Relaxed point defects in BaPbSe2 (C2/c)

Each is one defect in a periodic cell, named by the atoms that it adds and removes. Nearby atoms may have rearranged, and its site needn't be the most stable one. Unless it was free, the lattice is the bulk crystal's, which may come from another functional.

K in place of one Ba atom (Ba11KPb12Se24, charge +1), loosely relaxed in HSE06:
48
Lattice="-4.5002 9.2562 -6.3681 -9.2395 4.6281 6.5493 9.1598 9.2562 -0.1208" pbc="T T T"
Se 1.244 12.679 -4.869
Pb -0.943 14.971 -4.9
Ba 3.497 15.028 -4.855
Se -3.211 7.91 -4.786
Ba -1.098 10.384 -4.812
Se 0.968 17.112 -4.779
Pb -5.591 10.525 -4.724
Se -3.516 12.503 -4.696
Pb 1.659 8.206 -2.041
Se -1.014 15.204 -1.758
Se 3.688 10.658 -1.665
Pb -3.414 12.531 -1.659
Pb 1.172 17.143 -1.669
Se -5.554 10.529 -1.648
Ba -8.054 12.707 -1.559
Ba 1.177 12.805 -1.595
Se 3.359 15.223 -1.567
Ba -3.562 17.265 -1.616
Ba -3.338 8.146 -1.453
Se -1.235 10.621 -1.534
Pb 5.764 12.468 -1.498
Se -1.337 19.738 -1.547
Se -5.946 15.155 -1.291
Se -0.273 6.664 -0.657
Se 0.956 7.686 1.12
Pb -10.418 10.506 1.424
Ba 3.336 10.304 1.514
Se -3.409 3.083 1.573
Ba -5.711 10.37 1.608
Pb -1.302 10.67 1.56
Se -3.392 12.682 1.577
Ba -1.172 15.05 1.574
Pb -5.697 15.318 1.59
Se -3.582 17.239 1.601
Pb -5.783 6.057 1.711
Se -7.939 8.007 1.664
Se -8.239 12.463 1.697
Se 0.936 12.523 1.699
Se -3.616 7.932 1.776
K -1.4 5.49 1.97
Se -5.699 5.958 4.839
Pb -3.571 7.928 4.821
Se -1.071 10.558 4.753
Pb 0.989 12.567 4.769
Se -5.786 10.59 4.866
Ba -3.404 12.793 4.859
Se -1.245 15.21 4.875
Ba -8.036 8.214 4.996

K in place of one Ba atom (Ba11KPb12Se24, charge -1), relaxed in HSE06:
48
Lattice="-4.5002 9.2562 -6.3681 -9.2395 4.6281 6.5493 9.1598 9.2562 -0.1208" pbc="T T T"
Se 1.342 12.593 -4.899
Ba 3.516 15.012 -4.861
Se -3.231 7.956 -4.826
Ba -1.065 10.377 -4.804
Pb -1.118 15.259 -4.827
Se 1.065 17.184 -4.761
Pb -5.649 10.649 -4.746
Se -3.478 12.544 -4.684
Se -0.96 5.954 -1.75
Se 3.609 10.577 -1.699
Se -0.985 15.19 -1.661
Pb 1.158 7.899 -1.593
Se -5.566 10.552 -1.606
Pb -3.445 12.527 -1.627
Pb 5.742 12.516 -1.624
Ba -7.997 12.746 -1.555
Ba 1.172 12.739 -1.622
Se 3.311 15.189 -1.581
Pb 1.141 17.157 -1.633
Ba -3.449 17.344 -1.624
Se -1.263 19.776 -1.57
Ba -3.39 8.09 -1.519
Se -1.262 10.553 -1.524
Se -5.846 15.158 -1.399
Se 1.278 7.987 1.476
Ba 3.423 10.396 1.546
Se -3.327 3.313 1.551
K -1.161 5.772 1.614
Pb -1.175 10.615 1.605
Se -3.318 12.6 1.595
Ba -1.164 15.037 1.621
Pb -5.731 15.242 1.628
Pb -5.705 6.035 1.692
Se -7.903 7.98 1.667
Se -3.616 7.988 1.742
Ba -5.751 10.416 1.68
Se -8.158 12.588 1.736
Se 0.967 12.566 1.661
Se -3.59 17.202 1.672
Pb -10.292 10.616 1.78
Se -5.653 5.938 4.832
Pb -3.484 7.869 4.848
Se -1.07 10.565 4.775
Pb 1.103 12.486 4.817
Ba -3.5 12.757 4.869
Se -1.33 15.175 4.901
Ba -8.092 8.138 4.974
Se -5.914 10.55 4.966

K in place of one Ba atom (Ba11KPb12Se24, atomic moments summing to 0.6 μB), relaxed in HSE06:
48
Lattice="-4.5002 9.2562 -6.3681 -9.2395 4.6281 6.5493 9.1598 9.2562 -0.1208" pbc="T T T"
Se 1.351 12.616 -4.881
Ba 3.5 15.018 -4.852
Se -3.237 8.003 -4.832
Ba -1.066 10.466 -4.802
Pb -1.094 15.252 -4.808
Se 1.067 17.188 -4.752
Pb -5.644 10.635 -4.747
Se -3.507 12.565 -4.7
Se -0.975 5.927 -1.947
Se 3.556 10.508 -1.659
Se -0.978 15.192 -1.664
Pb 1.239 7.95 -1.581
Se -5.57 10.556 -1.618
Pb 5.71 12.442 -1.639
Pb -3.43 12.523 -1.61
Ba 1.175 12.741 -1.595
Ba -7.958 12.782 -1.576
Se 3.36 15.148 -1.571
Pb 1.195 17.114 -1.609
Ba -3.463 17.32 -1.622
Ba -3.405 8.117 -1.491
Se -1.253 10.551 -1.518
Se -5.847 15.175 -1.389
Se -1.265 19.795 -1.388
Se -3.31 3.279 1.549
Se 1.268 7.975 1.457
K -1.164 5.765 1.612
Se -7.88 7.95 1.641
Ba 3.429 10.362 1.582
Pb -1.184 10.606 1.612
Se -3.322 12.598 1.59
Ba -1.153 15.022 1.612
Pb -5.749 15.245 1.605
Pb -5.695 6.035 1.703
Ba -5.736 10.389 1.67
Pb -10.301 10.867 1.711
Se 0.993 12.547 1.702
Se -8.148 12.62 1.728
Se -3.621 17.166 1.694
Se -3.587 7.986 1.75
Se -5.637 5.933 4.835
Se -1.055 10.569 4.781
Pb 0.996 12.585 4.788
Pb -3.49 7.885 4.855
Ba -8.075 8.101 4.94
Ba -3.499 12.729 4.878
Se -1.303 15.12 4.888
Se -5.931 10.554 4.957

K in place of one Ba atom (Ba11KPb12Se24, charge +3), relaxed in HSE06:
48
Lattice="-4.5002 9.2562 -6.3681 -9.2395 4.6281 6.5493 9.1598 9.2562 -0.1208" pbc="T T T"
Se 1.418 12.634 -4.925
Ba 3.546 15.07 -4.885
Pb -1.049 15.257 -4.852
Se -3.136 7.998 -4.787
Pb -5.145 10.393 -4.799
Ba -0.959 10.461 -4.793
Se -3.377 12.567 -4.787
Se 1.101 17.192 -4.819
Pb 5.688 12.132 -2.108
Se -5.508 10.62 -1.776
Se -0.959 15.208 -1.751
Pb 1.165 17.205 -1.843
Se 3.508 10.362 -1.736
Ba -3.394 17.359 -1.727
Pb 1.539 8.239 -1.577
Pb -3.292 12.579 -1.641
Ba 1.249 12.83 -1.617
Se 3.314 15.354 -1.624
Ba -3.426 8.256 -1.51
Se -1.166 10.585 -1.544
Se -1.267 19.925 -1.485
Ba -7.937 12.844 -1.403
Se -5.823 15.264 -1.422
Se -4.256 4.286 0.446
Se 1.323 8.021 1.382
Pb -10.212 10.681 1.426
Se -3.269 12.658 1.511
Ba -1.076 15.006 1.502
Pb -5.763 15.198 1.463
Ba 3.48 10.431 1.555
Ba -5.681 10.528 1.606
Pb -1.139 10.63 1.564
K -1.13 5.76 1.724
Se -7.907 8.105 1.656
Se -3.52 8.119 1.741
Se 1.009 12.552 1.689
Se -3.559 17.169 1.676
Pb -5.681 6.422 1.769
Se -8.139 12.607 1.764
Se -2.962 2.955 1.877
Pb 1.01 12.57 4.647
Se -5.572 6.03 4.673
Se -1.011 10.542 4.749
Ba -3.422 12.647 4.82
Se -1.303 15.192 4.847
Pb -3.378 8.044 4.895
Ba -7.943 8.094 4.931
Se -5.944 10.62 4.889

K in place of one Ba atom (Ba11KPb12Se24, charge +2, atomic moments summing to 0.7 μB), relaxed in HSE06:
48
Lattice="-4.5002 9.2562 -6.3681 -9.2395 4.6281 6.5493 9.1598 9.2562 -0.1208" pbc="T T T"
Se 1.428 12.64 -4.919
Ba 3.559 15.07 -4.885
Pb -1.044 15.249 -4.859
Se -3.147 8.014 -4.761
Pb -5.164 10.394 -4.804
Ba -0.967 10.474 -4.787
Se -3.382 12.586 -4.779
Se 1.102 17.201 -4.814
Pb 5.704 12.084 -2.151
Se 3.483 10.331 -1.752
Se -0.938 15.203 -1.757
Pb 1.162 17.233 -1.802
Se -5.507 10.605 -1.734
Ba -3.39 17.354 -1.74
Pb 1.54 8.227 -1.593
Pb -3.319 12.57 -1.644
Ba 1.274 12.822 -1.618
Se 3.32 15.357 -1.622
Ba -3.432 8.253 -1.47
Se -1.167 10.586 -1.528
Se -1.229 19.884 -1.517
Ba -7.954 12.856 -1.395
Se -5.828 15.257 -1.441
Se -4.137 4.305 0.381
Se 1.329 8.023 1.375
Pb -10.201 10.644 1.408
Pb -5.74 15.218 1.45
Ba 3.499 10.454 1.525
Se -3.273 12.673 1.518
Ba -1.072 15.029 1.492
Ba -5.688 10.519 1.612
Pb -1.156 10.638 1.57
Se -3.541 17.188 1.577
K -1.165 5.756 1.709
Se -8.032 8.231 1.672
Se 1.029 12.578 1.697
Pb -5.765 6.376 1.766
Se -3.537 8.12 1.756
Se -8.145 12.61 1.779
Se -2.942 2.949 1.91
Se -1.003 10.555 4.749
Pb 1.036 12.589 4.683
Se -5.597 6.026 4.771
Ba -3.431 12.645 4.819
Se -1.234 15.118 4.826
Pb -3.413 8.024 4.864
Ba -7.944 8.08 4.946
Se -5.934 10.599 4.902
